Relaxed surfaces of FePd2Au2 (I4/mmm)

Miller indices refer to the conventional cell with roughly a = 2.8 Å, c = 19.6 Å. A slab's termination, or an adsorbate's site, needn't be the most stable one. Unless it was free, the lattice is the bulk crystal's, which may come from another functional.

A (001) slab (4 Au, 2 Fe and 4 Pd atoms), relaxed in r2SCAN:
10
Lattice="2.9036 0 0 0 2.9036 0 0 0 30.7032" pbc="T T F"
Au 1.452 1.452 7.183
Pd 0 0 9.155
Fe 1.452 1.452 10.732
Pd 0 0 12.319
Au 1.452 1.452 14.317
Au 0 0 16.386
Pd 1.452 1.452 18.385
Fe 0 0 19.972
Pd 1.452 1.452 21.548
Au 0 0 23.52
